Relaxed structures from a DFT study of Zn on W's site at the 1/2⟨111⟩ screw dislocation in W (Im-3m)

They can include metastable forms and reference structures, such as a clean host or a free molecule. Learned potentials proposed many of the starting structures, and made any amorphous part.

The defect in the dipole's cell (W692Zn), relaxed in PBEsol with the first 510 atoms held:
693
Lattice="27.0911 -24.573 1.3645 27.0911 24.573 -1.3645 0 0 8.1959" pbc="T T T"
W 27.739 21.22 -1.048
W 14.846 12.286 -0.56
W 38.057 12.286 -0.622
W 18.725 10.058 -0.394
W 34.188 10.056 -0.444
W 18.725 14.513 -0.394
W 34.188 14.516 -0.444
W 18.73 5.598 -0.292
W 22.596 7.825 -0.271
W 30.321 7.82 -0.297
W 26.46 10.053 -0.285
W 22.595 12.285 -0.315
W 30.324 12.285 -0.341
W 26.46 14.517 -0.285
W 22.596 16.746 -0.27
W 30.321 16.75 -0.297
W 30.312 3.35 -0.165
W 26.457 5.587 -0.202
W 26.457 18.983 -0.201
W 30.312 21.222 -0.164
W 18.73 1.13 -0.056
W 9.648 3.382 -0.082
W 22.593 3.359 -0.137
W 44.512 5.593 -0.102
W 26.447 1.117 -0.048
W 26.448 23.455 -0.047
W 40.648 3.377 0.072
W 9.663 7.834 0.073
W 34.16 -3.37 0.227
W 14.889 -1.138 0.218
W 38.027 -1.144 0.23
W 40.638 7.83 0.151
W 47.11 -3.366 0.29
W 13.558 5.616 0.33
W 13.552 10.061 0.293
W 4.501 -1.111 0.377
W 43.255 -1.134 0.372
W 50.966 -1.122 0.412
W 36.764 5.599 0.416
W 36.767 10.057 0.356
W 36.767 14.515 0.355
W 14.84 -5.6 0.491
W 8.349 1.134 0.536
W 47.103 1.11 0.531
W 17.436 7.83 0.506
W 32.897 7.823 0.546
W 17.432 12.285 0.46
W 32.9 12.285 0.502
W 32.897 16.749 0.546
W 38.052 -10.062 0.614
W 38.046 -5.617 0.577
W 4.494 3.365 0.618
W 21.306 10.056 0.584
W 29.036 10.053 0.603
W 25.172 12.285 0.616
W 21.306 14.514 0.584
W 29.035 14.518 0.603
W 13.577 1.143 0.677
W 36.715 1.137 0.689
W 17.444 3.369 0.681
W 32.885 3.353 0.693
W 21.307 5.595 0.679
W 29.031 5.586 0.688
W 25.172 7.822 0.658
W 25.172 16.748 0.659
W 21.307 18.976 0.68
W 29.031 18.985 0.689
W 10.966 -7.831 0.756
W 41.941 -7.835 0.835
W 10.956 -3.378 0.835
W 25.167 3.355 0.781
W 43.236 3.365 0.773
W 25.166 21.217 0.783
W 21.302 1.125 0.865
W 29.02 1.113 0.852
W 8.365 5.604 0.854
W 43.219 7.826 0.924
W 7.092 -5.594 1.009
W 41.956 -3.383 0.989
W 17.446 -1.116 1.026
W 32.874 -1.131 0.963
W 45.821 -5.601 1.074
W 39.346 1.143 1.141
W 12.257 3.415 1.137
W 39.347 5.603 1.138
W 12.257 7.837 1.137
W 39.348 10.059 1.138
W 32.874 -18.973 1.198
W 49.684 -3.36 1.23
W 7.067 -1.116 1.246
W 36.739 -3.383 1.285
W 45.821 -1.131 1.311
W 16.141 10.059 1.327
W 35.477 12.286 1.317
W 16.141 14.512 1.328
W 36.754 -7.834 1.438
W 13.556 -3.378 1.437
W 3.211 1.126 1.408
W 49.675 1.114 1.422
W 16.149 5.603 1.419
W 35.477 7.826 1.351
W 35.476 16.746 1.351
W 13.547 -12.287 1.528
W 36.758 -12.287 1.467
W 13.547 -7.831 1.515
W 35.459 3.365 1.501
W 20.017 7.828 1.501
W 23.884 10.054 1.53
W 31.611 10.053 1.461
W 20.015 12.285 1.454
W 27.748 12.285 1.518
W 23.884 14.516 1.531
W 31.611 14.518 1.461
W 20.017 16.743 1.502
W 10.935 1.141 1.594
W 41.98 1.137 1.584
W 7.069 3.37 1.591
W 45.81 3.354 1.582
W 23.882 5.591 1.617
W 31.605 5.588 1.551
W 27.747 7.82 1.56
W 27.747 16.75 1.561
W 23.882 18.98 1.618
W 31.605 18.983 1.552
W 40.643 -10.062 1.658
W 40.648 -5.617 1.696
W 16.163 1.133 1.737
W 31.592 1.111 1.744
W 20.019 3.365 1.655
W 27.739 3.351 1.683
W 27.739 21.22 1.684
W 9.673 -5.6 1.781
W 23.876 1.121 1.778
W 27.728 -23.452 1.859
W 44.527 -7.831 1.871
W 35.441 -1.134 1.903
W 10.956 5.617 1.943
W 41.931 5.599 1.859
W 41.928 10.058 1.919
W 23.865 -21.221 1.955
W 44.535 -3.37 2.048
W 40.669 -1.142 2.046
W 5.793 -3.355 2.058
W 16.145 -3.365 2.138
W 9.624 -1.138 2.056
W 38.057 7.83 2.124
W 38.057 12.286 2.11
W 35.455 -5.603 2.22
W 1.929 -1.114 2.218
W 48.393 -1.127 2.232
W 38.048 3.378 2.202
W 14.85 7.834 2.201
W 14.846 12.286 2.172
W 35.463 -14.513 2.311
W 5.783 1.13 2.329
W 52.247 1.117 2.321
W 18.725 10.058 2.338
W 34.188 10.056 2.288
W 18.725 14.513 2.338
W 34.188 14.516 2.288
W 44.537 1.116 2.394
W 14.865 3.382 2.354
W 48.383 3.351 2.439
W 18.73 5.598 2.44
W 34.182 5.592 2.377
W 30.321 7.82 2.435
W 26.46 10.053 2.447
W 22.595 12.285 2.417
W 30.324 12.285 2.391
W 26.46 14.517 2.447
W 30.321 16.75 2.435
W 39.348 -12.287 2.501
W 12.256 -10.059 2.502
W 39.347 -7.838 2.502
W 12.257 -5.603 2.502
W 39.347 -3.416 2.502
W 12.258 -1.144 2.499
W 26.457 5.587 2.53
W 22.596 7.825 2.461
W 22.596 16.746 2.462
W 26.457 18.983 2.531
W 34.158 1.115 2.613
W 9.648 3.382 2.65
W 22.593 3.359 2.595
W 30.312 3.35 2.567
W 44.512 5.593 2.63
W 30.312 21.222 2.568
W 18.73 1.13 2.676
W 26.447 1.117 2.684
W 26.448 23.455 2.685
W 43.239 -5.604 2.786
W 40.648 3.377 2.804
W 9.663 7.834 2.805
W 26.437 -21.217 2.856
W 8.368 -3.366 2.867
W 40.638 7.83 2.883
W 34.16 -3.37 2.959
W 47.11 -3.366 3.022
W 14.889 -1.138 2.95
W 38.027 -1.144 2.962
W 13.552 10.061 3.025
W 34.168 -16.743 3.132
W 4.501 -1.111 3.109
W 43.255 -1.134 3.104
W 50.966 -1.122 3.144
W 13.558 5.616 3.062
W 36.764 5.599 3.148
W 36.767 10.057 3.088
W 36.767 14.515 3.087
W 14.84 -5.6 3.223
W 17.436 7.83 3.238
W 17.432 12.285 3.192
W 32.9 12.285 3.234
W 38.052 -14.512 3.345
W 38.052 -10.062 3.346
W 38.046 -5.617 3.309
W 8.349 1.134 3.268
W 47.103 1.11 3.263
W 32.897 7.823 3.278
W 21.306 10.056 3.316
W 29.036 10.053 3.335
W 25.172 12.285 3.348
W 21.306 14.514 3.316
W 29.035 14.518 3.335
W 32.897 16.749 3.278
W 13.577 1.143 3.409
W 36.715 1.138 3.421
W 4.494 3.365 3.35
W 17.444 3.369 3.413
W 32.885 3.353 3.425
W 21.307 5.595 3.411
W 29.031 5.586 3.42
W 25.172 7.822 3.39
W 25.172 16.748 3.391
W 21.307 18.976 3.412
W 29.031 18.985 3.421
W 10.966 -7.831 3.488
W 25.167 3.355 3.513
W 43.236 3.365 3.505
W 25.166 21.217 3.515
W 41.941 -7.835 3.567
W 10.956 -3.378 3.567
W 21.302 1.125 3.597
W 29.02 1.113 3.584
W 8.365 5.604 3.586
W 7.092 -5.594 3.741
W 41.956 -3.383 3.721
W 32.874 -1.131 3.695
W 43.219 7.826 3.656
W 29.011 -21.213 3.774
W 45.821 -5.601 3.806
W 17.446 -1.116 3.758
W 32.874 -18.973 3.93
W 39.346 1.143 3.873
W 12.257 3.415 3.869
W 39.347 5.603 3.87
W 12.257 7.837 3.869
W 39.348 10.059 3.87
W 36.739 -3.383 4.017
W 49.684 -3.36 3.962
W 7.067 -1.116 3.978
W 45.821 -1.131 4.042
W 35.477 12.286 4.049
W 3.211 1.126 4.14
W 35.477 7.826 4.083
W 16.141 10.059 4.059
W 16.141 14.512 4.06
W 35.476 16.746 4.083
W 36.758 -12.287 4.199
W 13.547 -7.831 4.247
W 36.754 -7.834 4.17
W 13.556 -3.378 4.169
W 49.675 1.114 4.154
W 35.459 3.365 4.233
W 16.149 5.603 4.151
W 20.017 7.828 4.233
W 31.611 10.053 4.193
W 20.015 12.285 4.186
W 31.611 14.518 4.193
W 20.017 16.743 4.234
W 13.547 -12.287 4.26
W 10.935 1.141 4.326
W 41.98 1.137 4.316
W 7.069 3.37 4.323
W 45.811 3.354 4.314
W 23.882 5.591 4.349
W 31.605 5.588 4.283
W 27.747 7.82 4.292
W 23.884 10.054 4.262
W 27.748 12.285 4.25
W 23.884 14.516 4.263
W 27.747 16.75 4.293
W 31.605 18.983 4.283
W 40.643 -10.062 4.39
W 40.648 -5.617 4.428
W 20.019 3.365 4.387
W 27.739 3.351 4.415
W 23.882 18.98 4.35
W 27.739 21.22 4.416
W 9.673 -5.6 4.513
W 16.163 1.133 4.469
W 23.876 1.121 4.51
W 31.592 1.111 4.475
W 27.728 -23.452 4.591
W 44.527 -7.831 4.603
W 35.441 -1.134 4.635
W 41.931 5.599 4.591
W 23.865 -21.221 4.687
W 10.956 5.617 4.675
W 41.928 10.058 4.651
W 5.793 -3.355 4.79
W 44.535 -3.37 4.78
W 9.624 -1.138 4.788
W 40.669 -1.142 4.778
W 38.057 12.286 4.842
W 16.145 -3.365 4.87
W 38.048 3.378 4.934
W 14.85 7.834 4.933
W 38.057 7.83 4.856
W 14.846 12.286 4.904
W 35.463 -14.513 5.043
W 35.455 -5.603 4.952
W 1.929 -1.114 4.95
W 48.393 -1.127 4.964
W 34.188 10.056 5.02
W 34.188 14.516 5.02
W 5.783 1.13 5.061
W 44.537 1.116 5.126
W 52.247 1.117 5.053
W 14.865 3.382 5.086
W 34.182 5.592 5.109
W 18.725 10.058 5.07
W 22.595 12.285 5.149
W 30.324 12.285 5.123
W 18.725 14.513 5.07
W 39.348 -12.287 5.233
W 12.256 -10.059 5.234
W 39.347 -7.838 5.234
W 12.257 -5.603 5.234
W 39.347 -3.416 5.234
W 12.258 -1.144 5.231
W 48.383 3.351 5.171
W 18.73 5.598 5.172
W 22.596 7.825 5.193
W 30.321 7.82 5.167
W 26.46 10.053 5.179
W 26.46 14.517 5.179
W 22.596 16.746 5.194
W 30.321 16.75 5.167
W 34.158 1.115 5.345
W 22.593 3.359 5.327
W 30.312 3.35 5.299
W 26.457 5.587 5.262
W 26.457 18.983 5.263
W 30.312 21.222 5.3
W 18.73 1.13 5.408
W 26.447 1.117 5.416
W 9.648 3.382 5.382
W 44.512 5.593 5.362
W 26.448 23.455 5.417
W 43.239 -5.604 5.518
W 40.648 3.377 5.536
W 9.663 7.834 5.537
W 26.437 -21.217 5.588
W 8.368 -3.366 5.599
W 40.638 7.83 5.615
W 34.16 -3.37 5.691
W 14.889 -1.138 5.682
W 38.027 -1.144 5.694
W 47.11 -3.366 5.754
W 4.501 -1.111 5.841
W 43.255 -1.134 5.836
W 13.558 5.616 5.794
W 13.552 10.061 5.757
W 36.767 10.057 5.819
W 36.767 14.515 5.819
W 34.168 -16.743 5.864
W 50.966 -1.122 5.876
W 36.764 5.599 5.88
W 17.432 12.285 5.924
W 14.84 -5.6 5.955
W 38.046 -5.617 6.041
W 8.349 1.134 6
W 47.103 1.11 5.995
W 17.436 7.83 5.97
W 32.897 7.823 6.01
W 21.306 10.056 6.048
W 32.9 12.285 5.966
W 21.306 14.514 6.048
W 32.897 16.749 6.01
W 38.052 -14.512 6.077
W 38.052 -10.062 6.078
W 13.577 1.143 6.141
W 4.494 3.365 6.082
W 17.444 3.369 6.145
W 21.307 5.595 6.143
W 25.172 7.822 6.122
W 29.036 10.053 6.067
W 25.172 12.285 6.08
W 29.035 14.518 6.067
W 25.172 16.748 6.123
W 21.307 18.976 6.144
W 10.966 -7.831 6.22
W 36.715 1.138 6.153
W 25.167 3.355 6.245
W 32.885 3.353 6.157
W 43.236 3.365 6.237
W 29.031 5.586 6.152
W 29.031 18.985 6.153
W 25.166 21.217 6.247
W 41.941 -7.835 6.299
W 10.956 -3.378 6.299
W 21.302 1.125 6.329
W 29.02 1.113 6.316
W 8.365 5.604 6.318
W 32.874 -1.131 6.427
W 43.219 7.826 6.388
W 29.011 -21.213 6.506
W 7.092 -5.594 6.473
W 45.821 -5.601 6.538
W 41.956 -3.383 6.453
W 17.446 -1.116 6.49
W 39.346 1.143 6.604
W 12.257 3.415 6.601
W 39.347 5.603 6.602
W 12.257 7.837 6.601
W 39.348 10.059 6.602
W 32.874 -18.973 6.662
W 36.739 -3.383 6.749
W 49.684 -3.36 6.693
W 7.067 -1.116 6.71
W 45.821 -1.131 6.774
W 35.477 7.826 6.815
W 16.141 10.059 6.791
W 35.477 12.286 6.781
W 16.141 14.512 6.792
W 35.476 16.746 6.815
W 36.758 -12.287 6.931
W 36.754 -7.834 6.902
W 13.556 -3.378 6.901
W 3.211 1.126 6.872
W 49.675 1.114 6.886
W 16.149 5.603 6.883
W 31.611 10.053 6.925
W 20.015 12.285 6.918
W 31.611 14.518 6.926
W 13.547 -12.287 6.992
W 13.547 -7.831 6.979
W 41.98 1.137 7.048
W 35.459 3.365 6.965
W 45.81 3.354 7.046
W 31.605 5.588 7.015
W 20.017 7.828 6.965
W 27.747 7.82 7.024
W 23.884 10.054 6.994
W 27.748 12.285 6.982
W 23.884 14.516 6.995
W 20.017 16.743 6.966
W 27.747 16.75 7.025
W 31.605 18.983 7.016
W 40.643 -10.062 7.122
W 10.935 1.141 7.058
W 7.069 3.37 7.055
W 20.019 3.365 7.119
W 27.739 3.351 7.147
W 23.882 5.591 7.081
W 23.882 18.98 7.082
W 9.673 -5.6 7.245
W 40.648 -5.617 7.16
W 16.163 1.133 7.201
W 23.876 1.121 7.242
W 31.592 1.111 7.208
W 27.728 -23.452 7.323
W 44.527 -7.831 7.335
W 41.931 5.599 7.323
W 23.865 -21.221 7.419
W 35.441 -1.134 7.367
W 10.956 5.617 7.407
W 41.928 10.058 7.383
W 5.793 -3.355 7.522
W 44.535 -3.37 7.512
W 9.624 -1.138 7.52
W 40.669 -1.142 7.51
W 16.145 -3.365 7.602
W 38.057 7.83 7.588
W 35.455 -5.603 7.684
W 1.929 -1.114 7.682
W 48.393 -1.127 7.696
W 38.048 3.378 7.666
W 14.85 7.834 7.665
W 35.463 -14.513 7.775
W 5.783 1.13 7.793
W 52.247 1.117 7.785
W 14.865 3.382 7.819
W 34.182 5.592 7.841
W 44.537 1.116 7.858
W 48.383 3.351 7.903
W 39.348 -12.287 7.966
W 12.256 -10.059 7.966
W 39.347 -7.838 7.966
W 12.257 -5.603 7.966
W 39.347 -3.416 7.966
W 12.258 -1.144 7.963
W 34.158 1.115 8.077
W 43.239 -5.604 8.25
W 26.437 -21.217 8.32
W 8.368 -3.366 8.331
W 34.168 -16.743 8.596
W 38.052 -14.512 8.809
W 29.011 -21.213 9.238
W 18.72 -3.355 0.215
W 47.09 5.589 0.723
W 29.009 -3.362 1.042
W 25.157 -1.119 0.955
W 25.147 -18.983 1.108
W 25.146 -5.59 1.106
W 21.293 -3.353 1.073
W 21.284 -16.748 1.207
W 29.007 -16.745 1.176
W 25.144 -14.516 1.192
W 21.282 -12.284 1.249
W 29.009 -12.286 1.223
Zn 25.153 -10.054 1.192
W 21.283 -7.821 1.204
W 29.006 -7.827 1.177
W 32.872 -5.6 1.199
W 32.878 -14.514 1.301
W 17.419 -10.056 1.348
W 32.876 -10.059 1.302
W 17.422 -5.593 1.262
W 17.417 -14.516 1.351
W 20.012 -1.111 1.895
W 27.728 -1.123 1.86
W 27.721 -18.98 2.021
W 27.721 -5.593 2.024
W 23.865 -3.355 1.955
W 31.584 -3.366 1.983
W 23.858 -16.747 2.079
W 31.586 -16.743 2.137
W 27.72 -14.517 2.113
W 23.846 -12.301 2.13
W 27.739 -10.058 2.116
W 23.846 -7.806 2.082
W 31.584 -7.83 2.137
W 20.001 -5.59 2.087
W 19.996 -14.516 2.177
W 31.587 -12.285 2.185
W 19.993 -10.054 2.183
W 16.128 -12.286 2.321
W 35.464 -10.06 2.311
W 16.129 -7.827 2.288
W 22.584 -1.114 2.786
W 30.302 -1.128 2.774
W 22.574 -5.589 2.949
W 18.719 -3.354 2.946
W 26.437 -3.359 2.857
W 22.573 -18.986 2.951
W 30.296 -18.975 2.96
W 26.432 -16.746 2.981
W 22.57 -14.516 3.036
W 26.417 -12.262 3.008
W 22.596 -10.053 3.02
W 26.414 -7.853 2.959
W 30.294 -5.598 2.959
W 18.707 -16.749 3.094
W 30.296 -14.514 3.055
W 18.706 -12.285 3.138
W 30.296 -10.057 3.054
W 18.708 -7.824 3.094
W 34.168 -7.831 3.133
W 34.172 -12.286 3.179
W 14.839 -10.058 3.284
W 47.091 5.59 3.455
W 25.157 -1.12 3.687
W 25.147 -18.982 3.841
W 25.149 -5.589 3.84
W 21.292 -3.351 3.804
W 29.01 -3.361 3.775
W 21.283 -16.751 3.938
W 29.008 -16.746 3.909
W 25.146 -14.518 3.927
W 25.143 -10.057 3.948
W 21.281 -7.823 3.939
W 29.007 -7.824 3.911
W 32.872 -5.6 3.931
W 32.877 -14.513 4.033
W 21.278 -12.284 3.984
W 29.009 -12.289 3.958
W 32.878 -10.058 4.034
W 17.423 -5.594 3.994
W 17.418 -14.516 4.083
W 17.417 -10.056 4.082
W 20.013 -1.113 4.627
W 27.728 -1.122 4.592
W 27.716 -5.602 4.749
W 23.864 -3.354 4.685
W 31.585 -3.366 4.715
W 27.721 -18.98 4.753
W 23.856 -16.748 4.81
W 27.715 -14.508 4.838
W 27.722 -10.056 4.839
W 23.856 -7.82 4.807
W 20.001 -5.588 4.817
W 31.587 -16.744 4.869
W 19.996 -14.518 4.909
W 23.854 -12.288 4.853
W 31.588 -12.284 4.915
W 20.003 -10.054 4.908
W 31.585 -7.831 4.868
W 35.463 -10.06 5.043
W 16.128 -7.826 5.019
W 16.127 -12.287 5.053
W 22.585 -1.114 5.519
W 30.302 -1.127 5.506
W 26.439 -3.358 5.59
W 22.574 -18.986 5.683
W 30.296 -18.975 5.692
W 26.434 -16.746 5.714
W 26.433 -7.821 5.711
W 22.578 -5.595 5.684
W 30.294 -5.596 5.692
W 18.719 -3.354 5.679
W 18.707 -16.749 5.826
W 22.574 -14.508 5.772
W 30.295 -14.515 5.788
W 26.432 -12.288 5.758
W 22.566 -10.053 5.771
W 30.287 -10.057 5.789
W 18.708 -7.826 5.827
W 18.706 -12.284 5.871
W 34.171 -12.287 5.911
W 34.168 -7.83 5.866
W 14.838 -10.058 6.016
W 47.091 5.59 6.187
W 25.157 -1.12 6.419
W 21.292 -3.352 6.535
W 29.01 -3.361 6.506
W 25.147 -18.982 6.572
W 29.008 -16.747 6.64
W 25.144 -10.052 6.631
W 29.009 -7.828 6.638
W 25.145 -5.588 6.567
W 21.283 -16.75 6.669
W 25.141 -14.517 6.654
W 21.281 -12.288 6.711
W 29.011 -12.284 6.684
W 21.283 -7.818 6.665
W 17.423 -5.594 6.726
W 32.872 -5.6 6.662
W 17.418 -14.515 6.815
W 32.877 -14.513 6.765
W 17.416 -10.056 6.813
W 32.878 -10.059 6.765
W 27.729 -1.122 7.324
W 23.865 -3.354 7.418
W 31.585 -3.366 7.447
W 20.013 -1.113 7.36
W 27.721 -18.981 7.485
W 23.857 -16.748 7.543
W 27.72 -5.593 7.485
W 31.587 -16.744 7.601
W 19.995 -14.517 7.642
W 27.719 -14.515 7.574
W 23.871 -12.257 7.605
W 31.587 -12.285 7.648
W 19.996 -10.054 7.643
W 27.689 -10.056 7.59
W 23.87 -7.845 7.557
W 31.584 -7.83 7.601
W 20.001 -5.589 7.55
W 16.127 -12.287 7.786
W 35.462 -10.06 7.776
W 16.128 -7.826 7.752
W 30.302 -1.126 8.238
W 26.437 -3.359 8.321
W 22.585 -1.115 8.251
W 22.573 -18.985 8.415
W 30.297 -18.977 8.424
W 26.432 -16.745 8.445
W 26.44 -7.806 8.433
W 22.573 -5.586 8.409
W 30.294 -5.598 8.423
W 22.569 -14.518 8.497
W 30.295 -14.514 8.519
W 26.442 -12.303 8.481
W 22.551 -10.051 8.495
W 30.298 -10.057 8.515
W 18.708 -16.749 8.558
W 18.707 -12.285 8.602
W 34.171 -12.286 8.643
W 18.71 -7.824 8.557
W 34.167 -7.831 8.597
W 14.837 -10.058 8.748
